Relaxed structures: amorphous Hf45Y31La24 oxynitride with 50% N

A learned potential made each cell by melting and quenching, and DFT then relaxed it at 0 K.

A cell of the glass, with its volume free (Hf19La10N29O29Y13), relaxed in r2SCAN+rVV10:
100
Lattice="11.5321 0 0 0 11.5321 0 0 0 11.5321" pbc="T T T"
O 8.368 1.054 0.118
O 11.057 0.427 0.241
Hf 3.621 10.277 0.344
Y 5.54 7.598 0.39
Hf 3.391 4.784 0.512
O 8.99 5.945 0.526
Hf 1.747 7.614 0.463
N 2.331 0.855 0.748
Hf 0.729 2.178 0.853
N 1.666 9.669 0.979
O 8.689 8.702 1.316
O 10.353 3.169 1.478
La 6.904 4.664 1.5
La 4.353 1.542 1.617
O 1.765 3.812 1.643
Hf 9.5 1.104 1.801
O 3.053 6.413 1.879
O 0.369 6.748 1.895
N 4.775 9.596 2.001
N 4.671 3.819 2.17
O 6.32 7.031 2.406
Y 9.686 7.069 2.389
Hf 1.427 11.17 2.444
N 11.523 1.104 2.728
O 8.203 2.459 2.749
Hf 1.482 5.4 2.949
N 8.625 11.23 2.921
Y 7.266 9.335 3.169
N 8.52 5.338 3.355
N 2.968 0.54 3.502
Hf 9.637 3.74 3.503
Y 4.434 7.329 3.68
O 0.862 9.821 3.863
Hf 4.233 10.471 3.855
O 11.515 4.484 3.985
Hf 4.632 3.887 4.226
N 9.032 8.116 4.416
Y 7.502 1.103 4.463
La 1.392 2.125 4.517
La 10.305 10.578 4.547
N 6.051 10.982 4.473
O 1.956 6.584 4.554
N 2.671 4.103 4.661
Hf 7.381 6.447 4.74
O 6.315 8.185 4.848
N 5.386 5.6 4.983
N 3.618 8.97 5.048
O 5.877 2.581 5.107
O 9.189 2.995 5.346
Y 1.478 8.458 5.487
O 0.053 0.801 5.716
Hf 1.309 5.053 5.988
N 8.703 0.214 6.292
Hf 9.652 7.825 6.357
O 11.404 6.492 6.511
N 8.226 6.004 6.557
N 10.955 9.415 6.64
La 6.152 9.922 6.62
Hf 10.053 1.695 6.811
O 0.248 3.504 6.783
La 6.939 3.454 7.015
Y 4.252 6.226 6.972
Y 9.963 4.811 7.343
La 1.241 11.144 7.411
N 8.262 8.728 7.612
N 2.323 5.286 7.697
O 2.186 8.345 7.733
O 2.342 1.705 7.958
O 5.124 8.02 7.958
Hf 9.284 10.488 8.011
O 4.408 10.74 8.06
N 5.761 5.146 8.174
N 10.892 0.401 8.283
N 9.185 2.921 8.354
Y 7.042 7.038 8.459
O 5.572 2.256 8.787
Y 1.605 3.435 8.873
Y 0.942 6.792 8.88
Hf 3.569 9.13 8.921
N 7.868 0.016 9.199
N 10.373 5.874 9.264
Y 3.771 0.906 9.366
N 2.259 10.661 9.766
Hf 5.392 4.134 9.88
Y 9.947 1.213 9.981
O 9.951 10.093 10.136
Hf 6.789 1.425 10.212
O 7.095 8.072 10.446
O 0.175 2.812 10.507
O 3.494 3.329 10.491
La 9.615 7.716 10.586
N 0.441 8.225 10.57
La 9.586 4.183 10.774
Hf 0.536 10.285 10.833
N 7.063 3.454 10.856
O 2.02 5.859 10.858
N 3.706 8.474 10.91
N 5.271 0.253 11.13
La 7.686 10.26 11.309
N 5.14 5.529 11.375

A cell of the glass, with its volume free (Hf19La10N29O29Y13), relaxed in r2SCAN+rVV10:
100
Lattice="11.4749 0 0 0 11.4749 0 0 0 11.4749" pbc="T T T"
La 6.931 10.7 0.245
Y 1.612 3.72 0.422
N 2.725 8.501 0.414
N 4.677 5.86 0.534
O 0.47 10.159 0.514
O 9.217 0.275 0.64
N 3.909 3.191 0.723
O 6.113 1.404 0.756
O 5.611 8.48 0.801
La 0.617 7.477 0.906
O 8.892 9.158 1.105
O 0.524 2.062 1.217
Y 7.086 3.347 1.201
O 7.792 6.649 1.166
O 9.234 3.676 1.256
N 3.827 0.067 1.545
O 10.245 6.409 1.822
Y 1.407 0.329 2.025
Hf 6.005 6.709 2.105
Y 4.031 9.326 2.115
Hf 4.072 4.621 2.226
N 1.895 4.963 2.438
Hf 5.553 0.815 2.742
N 6.129 4.701 2.747
Hf 8.818 7.82 2.703
N 6.781 10.799 2.702
Y 8.979 0.198 2.88
O 7.245 2.068 3.003
Y 9.856 4.556 3.249
N 4.12 6.928 3.2
O 1.097 8.106 3.244
O 11.179 11.297 3.362
N 6.916 7.662 3.761
Hf 2.227 6.621 3.904
O 9.07 9.554 3.856
Hf 1.707 3.567 4.036
N 1.902 1.444 4.055
O 3.865 3.815 4.214
N 9.773 6.689 4.397
N 4.428 9.8 4.475
O 5.246 1.167 4.71
N 11.176 3.274 4.673
La 6.218 3.336 4.766
Hf 0.067 1.077 4.935
O 9.321 1.128 4.912
La 11.049 9.116 4.913
Hf 4.801 7.94 4.965
O 8.534 4.122 5.076
La 7.023 10.197 5.067
Y 3.316 0.176 5.337
N 1.693 5.199 5.267
La 7.83 6.409 5.58
O 3.038 7.417 5.853
O 1.022 10.861 5.988
Y 11.194 5.529 6.074
Hf 9.485 2.685 6.319
N 6.038 8.082 6.654
O 11.28 7.619 6.758
O 11.028 1.432 6.955
La 3.365 4.874 6.974
N 6.248 4.834 7.148
N 9.796 10.073 7.082
O 6.596 11.269 7.119
N 3.702 0.64 7.47
N 7.942 2.32 7.636
O 1.84 3.289 7.57
Y 1.823 7.935 7.77
Hf 11.387 11.002 7.846
N 10.092 4.297 7.871
O 1.38 5.843 8.012
Y 5.694 1.708 8.131
Hf 6.051 6.736 8.205
La 5.004 10.007 8.258
Y 8.458 11.436 8.291
Hf 7.824 4.293 8.436
Y 9.898 8.186 8.421
Hf 2.524 1.762 8.712
N 8.063 6.533 8.822
Hf 0.453 4.292 8.857
N 0.448 9.381 9.12
N 4.305 5.975 9.179
N 3.232 8.83 9.221
N 4.087 2.732 9.46
N 10.392 0.253 9.555
O 5.856 8.217 9.685
N 8.313 9.831 9.848
O 5.623 0.303 9.896
O 0.961 2.603 9.944
O 2.625 0.359 10.338
N 6.935 3.991 10.293
Hf 4.894 4.441 10.447
Hf 1.992 9.889 10.459
Hf 4.208 7.555 10.74
O 10.141 7.867 10.668
N 0.264 5.119 10.765
Y 7.718 7.911 10.773
La 10.333 1.998 11.012
Hf 10.109 10.111 10.956
La 9.535 5.513 11.205
Hf 4.275 1.291 11.32

A cell of the glass, with its volume free (Hf19La10N29O29Y13), relaxed in r2SCAN+rVV10:
100
Lattice="11.542 0 0 0 11.542 0 0 0 11.542" pbc="T T T"
Y 2.781 6.012 0.105
O 11.074 8.944 0.059
N 9.138 5.837 0.22
N 0.632 6.418 0.164
Hf 9.342 9.854 0.246
La 0.678 0.854 0.261
La 5.801 8.1 0.775
N 9.937 0.065 1.032
Hf 3.965 3.2 1.049
N 11.073 2.821 1.131
Hf 7.376 5.069 1.199
Y 10.472 7.108 1.595
O 3.648 7.377 1.565
Y 2.423 9.272 1.64
O 4.542 10.117 1.557
N 2.637 4.415 1.811
N 5.499 4.273 1.909
N 4.49 1.326 2.183
N 9.197 9 2.285
O 1.396 11.168 2.282
Y 9.424 1.793 2.35
N 7.142 6.681 2.486
O 8.233 3.73 2.61
Y 0.648 3.974 2.629
O 0.717 8.417 3.015
Y 10.912 10.401 2.991
Hf 5.443 11.151 3.085
O 7.174 0.616 3.375
Y 2.615 0.909 3.547
La 6.187 2.784 3.549
N 10.914 5.748 3.468
La 4.528 5.773 3.496
Hf 7.749 8.29 3.611
O 5.887 9.148 3.657
N 10.143 0.611 4.093
N 1.106 2.461 4.265
Y 8.733 5.148 4.386
Hf 0.64 6.969 4.388
O 4.051 3.63 4.669
N 4.329 11.121 4.787
O 2.275 5.962 4.952
O 6.456 5.173 5.086
N 8.37 7.256 5.223
N 1.464 11.143 5.325
Hf 0.059 1.105 5.422
O 7.719 2.834 5.549
O 7.563 9.801 5.512
La 8.329 0.525 5.684
Y 2.138 3.78 5.807
Hf 5.474 9.457 5.787
N 5.197 7.493 6.298
N 0.078 7.62 6.274
N 9.413 5.075 6.533
Hf 3.132 11.516 6.536
O 10.179 2.058 6.643
La 5.423 3.603 6.594
O 4.574 1.459 6.731
Hf 6.989 6.523 6.704
Y 9.199 8.695 6.684
Hf 0.849 9.535 6.686
N 10.548 10.649 6.793
O 1.647 1.819 7.043
N 3.01 9.488 7.019
La 3.125 6.822 7.254
Hf 8.475 3.553 7.447
O 3.552 4.556 7.465
Hf 10.953 5.902 7.474
O 5.927 10.558 7.48
N 0.788 4.458 7.869
O 7.509 1.603 7.98
Hf 11.305 2.654 8.148
N 6.937 4.899 8.193
N 7.771 7.842 8.179
Hf 5.648 0.837 8.393
N 0.689 9.499 8.794
Hf 10.789 10.943 8.815
O 3.652 0.231 8.893
O 5.159 2.719 9.006
La 2.875 2.681 9.106
N 9.636 3.335 9.109
N 10.398 6.73 9.25
Y 3.019 9.596 9.338
Y 6.955 9.654 9.32
N 0.046 1.161 9.51
O 2.411 7.365 9.636
N 9.029 10.667 9.803
Hf 5.964 4.381 10.004
Hf 8.234 6.755 10.023
Hf 0.373 7.771 10.131
O 6.291 0.294 10.257
La 8.513 1.511 10.329
O 5.009 9.355 10.377
O 3.979 4.317 10.746
La 10.805 4.532 10.923
N 6.44 6.118 10.987
O 7.85 8.502 11.045
O 7.171 3.35 11.176
O 2.96 1.791 11.297
O 2.399 10.35 11.329
Y 4.334 0.013 11.434

A cell of the glass, with its volume free (Hf19La10N29O29Y13), relaxed in r2SCAN+rVV10:
100
Lattice="11.6848 0 0 0 11.6848 0 0 0 11.6848" pbc="T T T"
N 10.116 11.006 0.12
Hf 9.776 5.032 0.234
O 7.023 11.618 0.163
O 0.036 4.61 0.313
N 0.734 1.589 0.438
Hf 4.501 3.401 0.382
O 4.443 1.381 0.608
N 10.649 6.958 0.781
O 2.376 10.592 0.753
N 9.285 3.065 0.857
N 8.144 8.533 0.883
N 2.533 6.835 1.03
N 2.659 3.367 1.39
O 4.91 9.2 1.375
Hf 7.396 3.659 1.55
Y 2.534 0.989 1.703
N 8.241 5.568 1.833
N 5.04 4.683 2.033
Y 2.655 8.853 2.042
La 5.93 7.033 2.074
Y 9.029 10.465 2.114
Y 5.883 0.329 2.179
La 11.598 2.928 2.186
Hf 2.763 5.244 2.311
Hf 9.337 7.209 2.305
N 6.677 2.399 2.988
O 0.828 4.997 3.057
N 4.139 1.062 3.413
N 7.499 11.274 3.393
Hf 4.792 3.149 3.543
O 8.846 8.825 3.509
O 1.195 1.005 3.641
O 1.435 8.506 3.886
O 10.621 10.767 3.934
O 10.29 2.182 4.142
N 3.082 6.256 4.094
N 10.521 6.913 4.157
O 6.064 7.676 4.208
Hf 0.884 6.582 4.317
Y 8.115 1.417 4.492
O 2.864 3.197 4.558
Hf 2.829 1.073 4.935
Hf 10.381 8.911 4.877
Y 7.164 9.623 4.933
Hf 11.278 0.662 4.954
N 5.211 4.072 5.329
La 9.938 4.617 5.45
La 3.694 8.303 5.589
Hf 3.261 4.931 5.725
N 3.007 10.817 5.848
O 7.855 3.182 5.999
La 6.488 5.93 5.992
N 6.686 0.594 6.163
N 8.924 9.173 6.227
N 0.973 5.822 6.279
O 5.557 9.346 6.406
N 9.812 0.662 6.532
O 11.65 9.624 6.526
N 1.098 1.153 6.575
Hf 5.964 2.521 6.574
O 4.076 1.608 6.65
O 8.871 6.021 6.712
N 4.264 6.385 6.818
O 10.863 3.593 7.249
Hf 1.59 10.725 7.261
Y 4.903 11.114 7.272
O 2.763 3.931 7.516
Hf 8.076 0.894 7.701
Hf 9.825 10.079 7.79
Hf 0.873 4.526 7.944
Hf 11.039 1.666 7.996
Hf 2.487 1.918 7.974
O 2.438 9.033 8.07
La 0.497 7.722 8.332
N 6.479 2.086 8.511
N 6.587 5.462 8.464
Y 8.441 6.806 8.588
O 11.476 11.335 8.612
O 2.828 0.072 8.76
O 8.23 10.964 8.762
N 0.899 2.558 9.039
N 9.95 8.45 8.985
La 4.423 5.819 9.078
O 9.309 1.942 9.18
Y 7.583 3.775 9.508
N 1.123 5.687 9.602
O 5.214 10.496 9.612
O 9.143 5.327 10.075
O 3.697 3.501 10.236
La 5.424 0.964 10.278
La 3.299 9.224 10.323
O 5.034 7.768 10.467
N 0.805 8.5 10.652
La 0.578 11.364 10.927
Y 1.51 3.393 10.997
Y 10.091 8.798 11.168
Y 8.943 1.092 11.28
N 6.525 3.196 11.422
Y 6.427 9.403 11.367
Hf 0.859 6.663 11.518

A cell of the glass, with its volume free (Hf19La10N29O29Y13), relaxed in r2SCAN+rVV10:
100
Lattice="11.4232 0 0 0 11.4232 0 0 0 11.4232" pbc="T T T"
N 0.563 1.082 0.26
O 9.077 7.157 0.361
La 5.426 1.567 0.532
Y 1.276 5.502 0.49
N 0.546 9.376 0.453
La 7.319 8.872 0.679
O 2.978 6.979 0.891
N 7.645 2.503 0.966
Hf 2.118 11.243 0.958
O 5.833 6.865 1.173
Y 10.888 2.828 1.479
N 4.532 4.176 1.531
Y 10.363 10.617 1.573
N 3.431 1.218 1.952
O 1.362 3.822 2.077
La 6.731 4.716 2.188
N 0.375 6.483 2.244
O 3.187 9.627 2.264
O 8.229 10.56 2.394
Y 9.664 6.671 2.483
Hf 3.193 3.175 2.624
Y 1.144 8.563 2.595
O 10.394 1.137 2.914
N 9.266 4.2 2.867
La 4.45 7.713 2.901
O 1.051 10.948 2.939
La 8.058 1.358 2.957
O 10.405 8.942 3.071
N 7.853 7.619 3.559
O 6.041 2.471 3.735
Hf 1.413 5.56 3.737
La 3.449 11.25 3.89
N 2.417 7.319 4.187
O 5.675 5.85 4.276
N 2.8 4.115 4.418
Y 8.712 9.543 4.431
Hf 0.213 0.539 4.489
Hf 9.692 3.947 4.784
O 4.517 9.292 4.85
O 1.946 1.379 5.072
N 11.413 5.067 5.054
Hf 7.178 6.783 5.216
O 7.245 11.343 5.153
O 10.836 2.266 5.383
Hf 6.321 1.851 5.57
O 10.306 10.945 5.56
Y 4.36 4.876 5.796
N 8.641 5.43 5.81
O 1.577 10.128 5.764
O 4.767 0.582 5.898
O 8.301 2.592 5.953
Hf 2.827 8.311 5.95
Y 1.26 3.391 6.076
Hf 5.784 10.174 6.317
N 6.955 8.474 6.412
O 9.803 8.505 6.368
Y 10.643 6.48 6.645
N 5.819 3.382 6.746
N 3.809 6.782 6.867
O 1.039 7.833 6.939
Hf 11.379 9.712 7.082
Y 9.767 1.123 7.191
Hf 7.618 4.319 7.238
La 2.71 0.405 7.252
O 2.946 3.856 7.394
N 4.217 9.584 7.639
N 0.425 0.506 7.841
N 6.503 5.952 7.828
N 0.12 4.619 7.962
Hf 8.3 8.726 7.99
O 9.399 10.455 8.125
O 6.814 10.752 8.084
Hf 5.177 7.671 8.157
La 2.219 5.885 8.459
La 4.857 3.325 8.94
N 9.418 7.101 8.863
N 8.52 4.399 9.11
O 0.265 9.271 9.068
N 3.535 1.444 9.231
Hf 10.479 5.238 9.507
N 6.843 8.218 9.508
Y 4.803 10.933 9.521
N 9.361 1.351 9.571
Hf 7.47 6.238 9.639
O 4.019 7.138 9.745
Hf 7.922 11.289 9.741
N 6.566 1.734 9.793
La 1.525 2.586 9.865
Y 11.108 11.244 9.944
N 0.489 6.676 10.219
Hf 8.155 2.775 10.378
N 2.935 4.513 10.429
Hf 10.517 8.201 10.589
Y 2.29 8.525 10.607
O 6.181 4.959 10.673
N 9.246 10.01 10.907
N 3.192 10.443 10.895
O 11.041 4.026 11.077
O 6.408 10.84 11.161
Hf 4.392 5.7 11.422

A cell of the glass, with its volume free (Hf19La10N29O29Y13), relaxed in r2SCAN+rVV10:
100
Lattice="11.4658 0 0 0 11.4658 0 0 0 11.4658" pbc="T T T"
N 0.588 0.467 0.154
O 3.983 5.223 0.151
N 11.182 8.486 0.226
N 5.191 8.163 0.622
N 0.281 3.424 0.722
O 2.723 9.878 0.675
Hf 5.089 0.961 0.75
N 8.793 2.554 0.775
N 8.14 8.193 0.921
N 9.347 11.153 0.949
N 6.613 10.989 0.972
Hf 1.483 8.193 1.103
Hf 2.263 0.259 1.388
O 6.471 5.25 1.563
N 9.535 5.328 1.594
Hf 10.035 7.336 1.637
N 5.736 2.58 1.737
Y 10.677 1.409 1.824
N 0.693 6.503 1.95
N 4.106 0.124 2.426
Y 7.9 3.752 2.422
Hf 6.575 7.092 2.365
Y 4.296 9.255 2.43
Hf 8.449 10.161 2.482
La 4.238 4.533 2.596
Hf 11.188 4.654 2.757
O 1.24 1.024 2.96
O 2.011 9.006 3.06
N 4.607 6.867 3.153
O 9.669 8.598 3.199
O 6.489 9.065 3.275
O 10.1 3.027 3.445
O 1.767 4.347 3.368
O 10.195 11.274 3.531
Y 5.66 1.287 3.641
O 7.539 11.404 3.803
O 7.402 6.438 4.098
Y 0.738 10.519 4.177
La 1.599 6.762 4.253
Y 2.038 2.491 4.544
N 4.241 2.898 4.502
N 7.313 2.972 4.519
N 10.795 5.86 4.539
La 9.088 1.304 4.989
Y 5.297 6.759 5.3
Y 6.416 10.058 5.342
La 8.677 4.798 5.437
La 9.749 7.914 5.485
N 0.314 9.002 5.805
N 1.574 0.408 5.89
Hf 5.744 3.016 5.917
O 6.06 0.727 5.992
O 3.202 6.381 5.98
N 4.876 8.749 6.327
N 5.868 4.952 6.525
O 9.921 3.105 6.708
O 1.786 3.259 6.72
N 7.696 9.03 6.835
La 2.595 8.491 7.082
N 9.512 0.257 7.174
Hf 2.496 1.38 7.395
O 4.292 2.449 7.416
Y 0.132 10.739 7.36
O 8.722 5.841 7.569
O 7.316 2.794 7.78
La 3.431 4.707 7.756
La 11.391 4.598 7.989
O 1.42 6.559 8.135
Hf 5.851 8.566 8.172
Hf 8.506 10.222 8.246
O 3.714 11.366 8.212
Hf 9.195 2.041 8.251
La 5.746 0.909 8.421
Hf 6.877 4.904 8.358
O 1.224 0.875 8.834
N 1.11 9.468 8.941
O 9.884 9.052 9.027
O 4.022 8.618 9.197
O 5.198 4.263 9.263
N 6.15 6.868 9.271
N 6.733 10.027 9.388
N 10.559 2.851 9.551
O 1.859 3.801 9.627
O 8.81 0.46 9.675
Hf 0.594 7.598 9.676
La 8.72 6.939 9.856
Y 2.721 10.493 9.925
N 10.859 5.853 10.144
N 8.014 4.653 10.169
Hf 0.815 2.221 10.448
O 6.21 1.691 10.591
Hf 4.379 7.043 10.644
Y 10.651 10.438 10.803
N 2.237 7.263 10.889
Y 6.078 3.944 11.205
Hf 9.8 4.127 11.185
O 3.261 1.115 11.282
Hf 6.712 9.293 11.37
Hf 8.009 0.898 11.463
Y 1.664 5.108 11.456
